Relaxed point defects in Sc3SiS2 (Immm)

Each is one defect in a periodic cell, named by the atoms that it adds and removes. Nearby atoms may have rearranged, and its site needn't be the most stable one. Unless it was free, the lattice is the bulk crystal's, which may come from another functional.

One Sc vacancy (S18Sc26Si9), relaxed in r2SCAN:
53
Lattice="-11.2253 0 0 5.6127 7.953 -5.6544 22.4506 -15.906 0" pbc="T T T"
S 22.451 -7.953 -3.774
Sc 11.225 -5.308 -3.786
Sc 14.988 -5.321 -3.794
Sc 18.688 -5.321 -3.794
S 3.741 -2.658 -3.762
S 7.484 -2.658 -3.762
S 11.225 -2.654 -3.765
Sc 3.735 0 -3.789
Sc 7.49 0 -3.789
S -3.741 2.658 -3.762
S 0 2.654 -3.765
S 3.741 2.658 -3.762
Sc -3.762 5.321 -3.794
Sc 0 5.308 -3.786
Sc 3.762 5.321 -3.794
S 14.918 -7.953 -3.716
S 18.758 -7.953 -3.716
Sc 0 0 -3.733
Sc 13.076 -13.274 -1.861
Sc 16.838 -13.261 -1.869
Sc 20.6 -13.274 -1.861
S 13.097 -10.611 -1.893
S 16.838 -10.607 -1.889
S 20.579 -10.611 -1.893
Sc 9.348 -7.953 -1.865
Sc 13.102 -7.953 -1.865
Sc 16.838 -7.953 -1.922
S 5.613 -5.298 -1.889
S 9.354 -5.295 -1.893
S 13.097 -5.295 -1.893
Sc -1.85 -2.632 -1.861
Sc 1.85 -2.632 -1.861
Sc 5.613 -2.645 -1.869
S -5.613 0 -1.88
S -1.92 0 -1.938
S 1.92 0 -1.938
Si 7.486 -13.255 0
Si 11.225 -13.319 0
Si 14.964 -13.255 0
Sc 7.488 -10.603 0
Sc 11.225 -10.634 0
Sc 14.962 -10.603 0
Si 3.764 -7.953 0
Si 7.461 -7.953 0
Si 11.225 -7.953 0
Sc -3.737 -5.303 0
Sc 0 -5.272 0
Sc 3.737 -5.303 0
Si -3.739 -2.651 0
Si 3.739 -2.651 0
Si 0 -2.587 0
Sc -7.555 0 0
Sc -3.67 0 0

One S vacancy (S17Sc27Si9), relaxed in r2SCAN:
53
Lattice="-11.2253 0 0 5.6127 7.953 -5.6544 22.4506 -15.906 0" pbc="T T T"
Si 13.096 -5.299 -5.65
Si 16.855 -5.313 -5.637
Si 20.562 -5.313 -5.637
Si -1.888 5.313 -5.637
Si 1.871 5.299 -5.65
Si 5.63 5.313 -5.637
S 14.973 -7.953 -3.769
S 22.445 -7.953 -3.769
Sc 11.22 -5.306 -3.789
Sc 14.973 -5.306 -3.789
Sc 7.484 -5.23 -3.754
S 3.739 -2.652 -3.761
S 7.484 -2.65 -3.753
S 11.228 -2.652 -3.761
Sc 3.735 0 -3.803
Sc 7.484 0 -3.782
Sc 11.232 0 -3.803
S -3.742 2.65 -3.753
S 0.002 2.652 -3.761
S 3.739 2.652 -3.761
Sc -3.742 5.23 -3.754
Sc -0.006 5.306 -3.789
Sc 3.747 5.306 -3.789
Sc 13.096 -13.257 -1.861
Sc 16.831 -13.252 -1.855
Sc 20.586 -13.252 -1.855
S 13.096 -10.608 -1.898
S 16.835 -10.6 -1.89
S 20.583 -10.6 -1.89
Sc 9.395 -7.953 -1.874
Sc 13.096 -7.953 -1.882
Sc 16.797 -7.953 -1.874
S 5.61 -5.306 -1.89
S 9.357 -5.306 -1.89
S 13.096 -5.298 -1.898
Sc -1.864 -2.654 -1.855
Sc 5.606 -2.654 -1.855
Sc 1.871 -2.649 -1.861
S -1.864 0 -1.899
S 1.871 0 -1.9
S 5.606 0 -1.899
Sc -7.439 0 -0.054
Sc -0.044 0 -0.054
Sc 7.484 -10.599 -0.007
Sc 11.226 -10.609 0
Sc 14.966 -10.609 0
Si 3.742 -7.953 -0.011
Si 7.484 -7.953 -0.041
Si 11.225 -7.953 -0.011
Sc 0.001 -5.297 0
Sc 3.741 -5.297 0
Sc 7.484 -5.307 -0.007
Sc -3.742 0 0
